Relaxed structures from a DFT study of a Si dangling bond (backed by three Si, a centre of the Pb family) near the interface of SiO2 on Si0.75Ge0.25(110) strained to Si

They can include metastable forms and reference structures, such as a clean host or a free molecule. Learned potentials proposed many of the starting structures, and made any amorphous part.

A reaction's end (Ge24H6O73Si128), relaxed in r2SCAN:
231
Lattice="10.8886 0 0 0 11.5491 0 -0.1192 0.8476 31.2664" pbc="T T T"
Si 2.929 9.899 0.426
Si 1.516 4.114 0.528
Si 1.562 0.254 0.602
Si 7.928 2.162 0.633
Si 8.014 6.057 0.61
Si 2.89 2.203 0.748
Si 2.834 6.091 0.655
Si 1.512 8.021 0.651
Si 6.609 0.223 0.849
Si 6.686 4.144 0.826
Si 6.785 8.027 0.79
Si 8.084 9.966 0.82
Si 9.5 2.197 2.447
Si 0.03 4.116 2.447
Si 0.027 0.309 2.465
Si 9.525 6.026 2.464
Ge 0.037 7.958 2.552
Si 9.564 9.931 2.62
Si 3.694 10.196 2.571
Si 3.963 6.036 2.709
Si 5.304 0.331 2.768
Si 4.023 2.257 2.772
Ge 5.412 4.164 2.807
Ge 5.599 7.731 2.797
H 4.928 9.212 2.919
Si 8.151 2.188 4.449
Si 1.224 0.284 4.53
Si 1.279 4.165 4.492
Si 8.254 6.007 4.509
Si 6.755 0.289 4.601
Ge 2.61 2.21 4.646
Si 2.653 6.061 4.631
Si 1.285 7.957 4.61
Ge 8.185 9.917 4.585
Si 6.856 4.13 4.663
Si 6.902 7.911 4.741
Ge 2.634 9.91 4.659
Si 10.844 0.254 6.502
Ge 9.452 2.172 6.473
Ge -0.013 4.14 6.504
Si 4.081 6.039 6.516
Si 9.519 6.079 6.491
Si 5.457 0.264 6.561
Ge 4.071 2.21 6.59
Si 5.47 4.143 6.56
Si 5.433 7.967 6.581
Si 10.86 7.988 6.555
Si 4.091 9.903 6.565
Si 9.504 9.899 6.576
Ge 8.123 6.062 8.431
Ge 1.343 0.267 8.465
Si 6.788 0.27 8.492
Si 2.705 2.217 8.536
Si 8.123 2.193 8.47
Si 1.339 4.101 8.488
Si 6.772 4.104 8.499
Ge 2.712 6.051 8.48
Si 1.336 8.001 8.481
Si 6.75 8.008 8.533
Si 2.742 9.874 8.502
Si 8.144 9.904 8.499
Si 9.489 2.188 10.394
Si -0.012 4.087 10.414
Si 4.073 6.087 10.436
Ge 9.543 6.064 10.406
Si 0.017 8.022 10.436
Si 9.512 9.903 10.416
Si -0.033 11.821 10.436
Ge 5.406 11.816 10.45
Si 4.012 2.201 10.472
Ge 5.414 4.127 10.464
Si 5.427 7.989 10.484
Si 4.034 9.866 10.475
Si 8.133 2.194 12.324
Si 2.678 2.189 12.401
Si 1.318 4.104 12.357
Si 6.781 4.096 12.418
Ge 2.675 6.067 12.36
Ge 8.135 6.055 12.392
Si 1.306 8.023 12.414
Si 6.744 7.995 12.44
Si 2.707 9.903 12.424
Ge 8.162 9.901 12.39
Si 1.343 11.808 12.362
Si 6.776 11.836 12.405
Si 4.056 2.174 14.311
Ge 9.519 2.22 14.258
Si 5.425 4.075 14.338
Si 0.008 4.155 14.303
Ge 4.099 6.069 14.338
Si 9.528 6.066 14.317
Si 5.418 11.828 14.327
Si -0.029 7.983 14.362
Si 5.426 8.036 14.399
Si 4.031 9.923 14.395
Si 9.486 9.868 14.38
Ge 0.015 11.784 14.352
Si 1.455 4.102 16.162
Ge 8.078 6.057 16.209
Si 2.777 2.171 16.269
Ge 8.201 2.197 16.277
Si 6.738 4.094 16.277
Si 2.728 6.038 16.272
Si 8.08 9.913 16.268
Si 6.755 11.831 16.26
Si 1.352 11.851 16.342
Ge 1.306 7.976 16.372
Si 6.693 8.023 16.393
Si 2.711 9.926 16.384
Si 0.188 4.199 18.079
Si 9.516 5.944 18.067
Si 4.11 2.183 18.223
Si 9.666 2.329 18.188
Si 5.439 4.113 18.248
Si 4.033 5.996 18.212
Si 9.412 9.974 18.179
Si 5.453 11.803 18.218
Si 10.666 7.978 18.263
Si -0.033 11.815 18.271
Si 5.291 7.95 18.37
Si 4.004 9.978 18.387
H 3.185 2.169 19.396
O 8.623 2.755 19.395
O 8.599 5.508 19.373
O 1.045 4.344 19.498
O 6.44 11.746 19.537
O 6.382 4.111 19.609
O 3.095 6.005 19.566
O 8.528 10.112 19.57
O 0.859 11.588 19.638
O 6.108 7.682 19.798
O 3.131 10.277 19.766
Si 7.962 4.13 19.95
Si 1.911 5.347 20.439
Si 0.28 7.932 20.545
Si 7.427 10.874 20.471
Si 1.78 10.655 20.594
O 1.008 6.553 21.025
O 1.083 9.261 21.018
H 9.845 7.972 21.193
Si 6.114 8.201 21.326
O 6.646 9.73 21.308
O 8.273 4.126 21.509
O 8.09 11.909 21.519
O 2.517 4.518 21.672
O 4.632 8.225 21.995
O 1.985 11.476 21.96
O 6.996 7.224 22.292
O 3.123 2.115 22.605
O 4.971 4.002 22.584
Si 3.376 3.706 22.745
Si 7.713 0.849 23.015
O 6.618 2.028 23.022
Si 8.741 4.61 22.958
O 9.198 6.172 23.013
Si 2.106 0.991 23.169
O 9.989 3.733 23.46
Si 8.111 7.286 23.484
O 0.728 1.703 23.637
Si 6.098 3.432 23.616
Si 4.453 8.349 23.603
O 8.429 8.879 23.659
O 9.051 1.29 23.777
O 7.388 4.387 23.844
O 7.032 11.177 23.791
O 3.214 9.294 23.977
Si 10.232 2.302 24.183
O 4.128 6.876 24.215
O 5.831 8.935 24.237
O 2.946 4.085 24.27
Si 7.239 9.722 24.413
O 2.695 11.786 24.479
H 0.372 9.217 24.831
O 0.79 10.08 24.819
O 7.832 6.858 25.044
Si 2.388 10.271 24.973
O 5.347 3.294 25.055
Si 3.899 3.826 25.565
O 10.145 2.544 25.79
Si 3.623 6.722 25.751
O 2.022 7.001 25.853
O 7.596 9.929 25.976
O 10.302 7.167 26.103
O 9.087 4.891 26.331
O 4.007 5.258 26.322
Si 8.824 6.485 26.273
H 6.698 0.728 26.47
O 3.25 2.713 26.519
O 2.857 10.014 26.509
O 4.399 7.866 26.577
Si 0.812 7.043 26.923
Si 9.473 3.446 26.955
Si 6.775 10.913 26.989
O 5.303 10.313 27.172
Si 4.082 9.291 27.28
O 8.133 2.803 27.612
O 8.154 7.051 27.627
O 1.367 1.337 27.783
O 0.892 5.741 27.848
Si 2.649 2.297 27.946
O 0.989 8.289 27.919
O 10.473 3.592 28.224
O 7.474 10.906 28.447
O 9.864 12.057 28.553
O 2.178 3.637 28.737
O 9.669 9.451 28.734
O 3.744 1.493 28.827
Si 0.795 4.472 28.82
O 3.876 8.898 28.84
O 7.387 4.957 28.906
O 5.922 2.857 29.05
Si 7.449 3.357 28.975
Si 7.444 6.553 28.981
Si 0.544 12.141 28.955
O 5.942 7.156 29.087
Si 0.348 9.203 29.069
O 1.114 10.629 29.067
Si 8.928 10.847 29.099
Si 4.784 8.007 29.847
Si 4.807 2.064 29.9
O 8.291 2.913 30.302
O 8.36 6.96 30.272
O 0.677 1.318 30.398
O 0.548 4.908 30.36
O 0.48 8.584 30.553
O 5.56 0.911 30.747
O 3.803 7.009 30.666
O 8.846 10.958 30.706
O 4.019 3.044 30.919
O 5.556 9.013 30.852
H 5.587 5.046 30.98

A reaction's end (Ge24H6O73Si128), relaxed in HSE06:
231
Lattice="10.8886 0 0 0 11.5491 0 -0.1192 0.8476 31.2664" pbc="T T T"
Si 1.5 0.325 0.643
Si 1.512 4.098 0.556
Si 7.966 6.084 0.642
Si 7.936 2.17 0.655
Si 2.864 6.043 0.685
Si 1.468 7.905 0.668
Si 2.73 9.885 0.729
Si 2.903 2.207 0.79
Si 8.066 9.943 0.813
Si 6.631 0.227 0.869
Si 6.686 4.141 0.854
Si 6.71 8.039 0.853
Si 0.003 0.308 2.518
Si 9.498 2.208 2.471
Si 0.019 4.126 2.462
Si 9.495 6.027 2.473
Ge 0.014 7.955 2.582
Si 9.54 9.931 2.622
Si 4.027 6.052 2.72
Si 3.991 9.911 2.712
Si 5.348 0.253 2.797
Si 4.05 2.186 2.801
Ge 5.405 4.13 2.827
Ge 5.394 7.999 2.805
Si 8.161 2.197 4.473
Si 1.284 4.166 4.493
Si 8.203 6.047 4.5
Si 1.235 0.274 4.551
Si 6.786 0.294 4.626
Si 2.667 6.051 4.609
Si 1.299 7.946 4.62
Ge 2.643 9.906 4.65
Ge 8.186 9.908 4.605
Ge 2.61 2.204 4.653
Si 6.861 4.134 4.671
Si 6.828 7.948 4.679
Si 10.85 0.246 6.514
Ge 9.466 2.172 6.485
Ge -0.02 4.155 6.498
Si 4.083 6.046 6.505
Si 9.498 6.093 6.467
Si 5.46 0.26 6.566
Ge 4.078 2.211 6.596
Si 5.472 4.149 6.561
Si 5.435 7.974 6.574
Si 10.862 7.984 6.555
Si 4.085 9.901 6.57
Si 9.513 9.892 6.583
Ge 8.123 6.066 8.423
Ge 1.347 0.269 8.473
Si 6.793 0.268 8.492
Si 2.702 2.224 8.534
Si 8.124 2.192 8.47
Si 1.336 4.109 8.482
Si 6.775 4.104 8.495
Ge 2.718 6.054 8.473
Si 1.339 8.001 8.478
Si 6.748 8.011 8.526
Si 2.741 9.875 8.504
Si 8.146 9.901 8.498
Si 9.489 2.189 10.391
Si -0.011 4.086 10.408
Si 4.078 6.09 10.429
Ge 9.547 6.066 10.396
Si 0.02 8.025 10.43
Si 9.514 9.903 10.411
Si -0.035 11.822 10.436
Ge 5.405 11.817 10.445
Si 4.01 2.204 10.466
Ge 5.416 4.127 10.459
Si 5.431 7.99 10.479
Si 4.036 9.863 10.47
Si 8.134 2.195 12.316
Si 1.32 4.103 12.348
Ge 2.676 6.069 12.35
Si 2.678 2.188 12.391
Si 6.784 4.095 12.41
Ge 8.137 6.056 12.382
Si 1.308 8.026 12.404
Si 6.745 7.995 12.434
Si 2.709 9.902 12.415
Ge 8.164 9.901 12.384
Si 1.346 11.806 12.353
Si 6.778 11.838 12.399
Ge 9.525 2.219 14.245
Si 4.058 2.172 14.295
Si 5.425 4.072 14.322
Si 0.013 4.156 14.292
Ge 4.103 6.07 14.328
Si 9.535 6.067 14.303
Si -0.025 7.983 14.35
Ge 0.019 11.78 14.342
Si 5.42 11.828 14.318
Si 5.429 8.038 14.392
Si 4.034 9.923 14.384
Si 9.487 9.865 14.373
Si 1.464 4.1 16.146
Ge 8.078 6.058 16.188
Si 6.758 11.828 16.246
Si 2.783 2.169 16.251
Ge 8.205 2.195 16.263
Si 6.744 4.091 16.251
Si 2.731 6.037 16.263
Si 8.079 9.911 16.256
Si 1.359 11.851 16.327
Ge 1.306 7.974 16.36
Si 6.691 8.023 16.387
Si 2.713 9.925 16.369
Si 9.52 5.939 18.044
Si 0.196 4.199 18.063
Si 4.121 2.18 18.197
Si 9.675 2.33 18.169
Si 5.452 4.105 18.217
Si 4.042 5.984 18.198
Si 10.658 7.978 18.244
Si 9.412 9.979 18.165
Si -0.028 11.817 18.249
Si 5.455 11.796 18.202
Si 5.284 7.947 18.365
Si 4.001 9.978 18.372
O 8.606 5.498 19.347
H 3.2 2.175 19.371
O 8.647 2.753 19.385
O 1.048 4.344 19.481
O 6.432 11.73 19.525
O 6.398 4.097 19.572
O 3.12 5.964 19.557
O 8.534 10.126 19.555
O 0.859 11.594 19.616
O 3.127 10.289 19.747
O 6.09 7.683 19.798
Si 7.972 4.125 19.926
Si 1.919 5.338 20.423
Si 0.287 7.929 20.52
Si 7.426 10.87 20.458
Si 1.775 10.659 20.571
O 1.03 6.559 20.99
O 1.084 9.262 20.981
H 9.862 7.958 21.187
Si 6.115 8.198 21.325
O 6.657 9.72 21.293
O 8.267 4.132 21.487
O 8.075 11.905 21.512
O 2.498 4.517 21.674
O 1.957 11.469 21.946
O 4.64 8.229 22.005
O 6.996 7.226 22.294
O 3.079 2.107 22.583
O 4.946 3.971 22.575
Si 3.351 3.69 22.738
Si 8.718 4.601 22.941
Si 7.698 0.834 23.008
O 6.608 2.014 23.019
O 9.182 6.159 23.012
Si 2.074 0.982 23.155
O 9.953 3.713 23.452
Si 8.106 7.277 23.491
O 0.698 1.687 23.636
Si 6.079 3.416 23.602
Si 4.457 8.346 23.609
O 8.427 8.867 23.664
O 9.029 1.269 23.782
O 7.359 4.384 23.813
O 7.017 11.159 23.777
O 3.229 9.302 23.98
Si 10.203 2.289 24.181
O 4.109 6.88 24.218
O 2.936 4.057 24.268
O 5.837 8.915 24.25
Si 7.238 9.713 24.411
O 2.679 11.786 24.462
H 0.4 9.196 24.827
O 0.806 10.062 24.836
O 5.34 3.278 25.045
Si 2.4 10.274 24.973
O 7.842 6.853 25.053
Si 3.895 3.807 25.558
O 10.117 2.541 25.787
Si 3.609 6.708 25.751
O 2.008 6.967 25.866
O 7.603 9.937 25.967
O 10.297 7.154 26.141
O 9.071 4.887 26.343
O 4.005 5.242 26.304
Si 8.816 6.481 26.294
H 6.673 0.718 26.482
O 3.26 2.698 26.526
O 2.888 10.03 26.503
O 4.376 7.848 26.586
Si 0.812 7.045 26.947
Si 9.47 3.448 26.961
Si 6.781 10.901 26.992
O 5.327 10.272 27.196
Si 4.087 9.277 27.285
O 8.144 2.812 27.648
O 8.139 7.041 27.645
O 1.394 1.316 27.82
O 0.893 5.78 27.916
O 1.01 8.321 27.901
Si 2.663 2.296 27.957
O 10.495 3.603 28.205
O 7.502 10.9 28.436
O 9.886 12.04 28.575
O 2.187 3.644 28.721
O 9.695 9.445 28.736
O 3.764 1.513 28.849
Si 0.806 4.473 28.833
O 3.87 8.889 28.845
O 7.391 4.963 28.944
Si 7.469 3.368 29.012
Si 7.431 6.559 29.006
Si 0.558 12.132 28.986
O 5.948 2.856 29.104
O 5.926 7.15 29.095
Si 0.368 9.196 29.077
O 1.127 10.624 29.149
Si 8.944 10.83 29.105
Si 4.812 2.084 29.934
Si 4.771 7.995 29.856
O 8.319 2.932 30.333
O 8.317 6.99 30.306
O 0.678 1.332 30.416
O 0.563 4.861 30.383
O 0.493 8.527 30.538
O 3.783 6.994 30.662
O 8.844 10.92 30.708
O 5.519 0.924 30.805
O 3.998 3.062 30.931
O 5.516 9.002 30.872
H 3.562 10.752 30.863
H 5.589 5.031 31.007

A reaction's end (Ge24H6O73Si128), relaxed in HSE06:
231
Lattice="10.8886 0 0 0 11.5491 0 -0.1192 0.8476 31.2664" pbc="T T T"
Si 3.005 9.83 0.44
Si 1.484 4.189 0.546
Si 7.973 6.095 0.644
Si 7.936 2.162 0.658
Si 2.865 6.107 0.702
Si 1.527 8.014 0.67
Si 1.354 11.407 0.666
Si 3.083 2.488 0.831
Si 8.059 9.929 0.823
Si 6.633 0.219 0.87
Si 6.708 4.148 0.863
Si 6.698 8.037 0.856
H 2.234 1.18 0.988
Si 10.832 0.255 2.547
Si 9.499 2.196 2.463
Si 0.014 4.122 2.467
Si 9.502 6.034 2.473
Ge 0.035 7.953 2.563
Si 3.893 9.918 2.628
Si 4.036 6.069 2.73
Si 9.498 9.883 2.657
Si 5.326 0.214 2.782
Ge 5.364 8.047 2.801
Si 4.148 2.227 2.852
Ge 5.464 4.186 2.86
Si 1.239 0.253 4.543
Si 8.159 2.19 4.47
Si 1.289 4.171 4.49
Si 8.215 6.067 4.505
Si 6.769 0.29 4.615
Ge 2.604 2.203 4.631
Si 2.667 6.058 4.612
Si 1.294 7.952 4.618
Ge 2.656 9.897 4.638
Ge 8.158 9.897 4.633
Si 6.898 4.148 4.706
Si 6.801 7.944 4.676
Si 10.854 0.248 6.512
Ge 9.465 2.167 6.483
Ge 10.862 4.155 6.492
Si 4.077 6.043 6.511
Si 9.503 6.104 6.473
Si 5.454 0.259 6.563
Ge 4.07 2.208 6.585
Si 5.468 4.147 6.566
Si -0.02 7.989 6.56
Si 5.426 7.971 6.58
Si 4.082 9.9 6.57
Si 9.513 9.893 6.59
Ge 8.121 6.066 8.424
Ge 1.347 0.267 8.473
Si 6.79 0.269 8.489
Si 2.698 2.225 8.53
Si 8.123 2.192 8.47
Si 1.33 4.108 8.479
Si 6.772 4.103 8.499
Ge 2.712 6.051 8.477
Si 1.34 8.003 8.483
Si 6.747 8.011 8.526
Si 2.744 9.876 8.507
Si 8.145 9.902 8.501
Si 9.487 2.189 10.392
Si -0.014 4.086 10.408
Si 4.076 6.09 10.43
Ge 9.544 6.066 10.398
Si 0.018 8.026 10.432
Si 9.512 9.903 10.415
Si -0.036 11.822 10.436
Ge 5.404 11.818 10.444
Si 4.008 2.205 10.463
Ge 5.415 4.127 10.463
Si 5.43 7.99 10.479
Si 4.036 9.864 10.474
Si 8.133 2.195 12.318
Si 1.319 4.103 12.346
Si 2.676 2.189 12.389
Si 6.783 4.095 12.413
Ge 2.674 6.069 12.351
Ge 8.136 6.056 12.385
Si 1.306 8.027 12.406
Si 6.743 7.995 12.434
Si 2.708 9.903 12.418
Ge 8.161 9.902 12.387
Si 1.345 11.806 12.353
Si 6.776 11.839 12.4
Ge 9.524 2.22 14.247
Si 4.056 2.173 14.294
Si 5.423 4.073 14.324
Si 0.012 4.156 14.292
Ge 4.101 6.07 14.329
Si 9.534 6.067 14.306
Ge 0.018 11.781 14.342
Si 5.418 11.828 14.319
Si -0.026 7.984 14.352
Si 5.427 8.039 14.392
Si 4.032 9.923 14.386
Si 9.486 9.866 14.375
Si 1.462 4.101 16.146
Ge 8.076 6.058 16.192
Si 6.756 11.829 16.248
Si 2.782 2.17 16.251
Ge 8.203 2.195 16.265
Si 6.742 4.091 16.252
Si 2.73 6.038 16.263
Si 8.078 9.912 16.259
Si 1.359 11.851 16.326
Ge 1.305 7.975 16.363
Si 6.691 8.024 16.386
Si 2.712 9.926 16.371
Si 9.517 5.939 18.048
Si 0.194 4.2 18.061
Si 4.12 2.181 18.198
Si 9.675 2.33 18.171
Si 5.45 4.105 18.218
Si 4.042 5.986 18.198
Si 10.655 7.978 18.246
Si 9.411 9.98 18.166
Si -0.027 11.817 18.249
Si 5.455 11.797 18.205
Si 5.286 7.948 18.363
Si 4.001 9.979 18.373
H 3.197 2.176 19.37
O 8.647 2.751 19.388
O 8.608 5.496 19.355
O 1.048 4.346 19.478
O 6.432 11.732 19.529
O 6.397 4.096 19.572
O 3.118 5.97 19.556
O 8.539 10.134 19.56
O 0.86 11.593 19.616
O 3.127 10.286 19.748
O 6.097 7.686 19.793
Si 7.97 4.122 19.929
Si 1.918 5.339 20.42
Si 0.285 7.928 20.522
Si 7.428 10.874 20.462
Si 1.774 10.658 20.57
O 1.029 6.558 20.992
O 1.082 9.261 20.981
H 9.861 7.957 21.191
Si 6.119 8.199 21.32
O 6.662 9.72 21.295
O 8.256 4.125 21.492
O 8.072 11.908 21.52
O 2.501 4.516 21.668
O 1.956 11.467 21.946
O 4.642 8.231 21.996
O 6.996 7.224 22.29
O 3.077 2.106 22.58
O 4.945 3.968 22.579
Si 3.349 3.689 22.734
Si 8.712 4.594 22.945
Si 7.696 0.83 23.019
O 6.6 2.006 23.034
O 9.177 6.151 23.013
Si 2.073 0.98 23.153
O 9.95 3.709 23.454
Si 8.103 7.271 23.489
O 0.696 1.684 23.634
Si 6.073 3.41 23.611
Si 4.459 8.345 23.6
O 8.43 8.86 23.666
O 9.027 1.269 23.793
O 7.355 4.375 23.823
O 7.022 11.153 23.788
O 3.233 9.304 23.971
Si 10.204 2.287 24.184
O 4.107 6.876 24.201
O 5.84 8.908 24.245
O 2.926 4.059 24.262
Si 7.24 9.704 24.415
O 2.678 11.786 24.461
H 0.404 9.191 24.799
O 0.806 10.058 24.824
Si 2.4 10.271 24.965
O 5.324 3.274 25.051
O 7.835 6.846 25.051
Si 3.879 3.81 25.555
Si 3.605 6.711 25.735
O 10.13 2.542 25.791
O 2.004 6.975 25.843
O 7.605 9.919 25.972
O 10.292 7.154 26.132
O 9.077 4.886 26.346
O 3.994 5.247 26.297
Si 8.812 6.478 26.291
O 3.225 2.712 26.524
O 2.884 10.027 26.496
H 6.708 12.256 26.507
O 4.377 7.852 26.563
Si 0.811 7.037 26.927
Si 9.478 3.447 26.962
Si 6.79 10.883 27.003
O 5.323 10.277 27.183
Si 4.087 9.275 27.274
O 8.152 2.809 27.646
O 8.135 7.037 27.642
O 1.372 1.345 27.861
O 0.903 5.755 27.874
O 1.011 8.288 27.907
Si 2.656 2.308 27.966
O 10.494 3.599 28.217
O 7.499 10.857 28.453
O 9.873 12.021 28.589
O 2.191 3.649 28.749
O 3.773 1.52 28.829
Si 0.808 4.478 28.826
O 3.873 8.874 28.828
O 9.7 9.419 28.753
Si 7.48 3.366 29.011
O 7.419 4.962 28.961
Si 7.43 6.56 29.008
Si 0.547 12.105 28.991
O 5.953 2.868 29.082
O 5.914 7.122 29.088
Si 0.379 9.176 29.078
O 1.133 10.606 29.08
Si 8.942 10.799 29.122
Si 4.772 7.992 29.848
Si 4.831 2.075 29.907
O 8.315 2.913 30.335
O 8.311 7.011 30.304
O 0.561 4.889 30.373
O 0.649 1.22 30.481
O 0.529 8.552 30.554
O 3.785 7.006 30.675
O 8.855 10.899 30.726
O 5.546 0.937 30.786
O 5.549 8.996 30.842
O 4.01 3.072 30.894
H 5.586 5.038 31.038
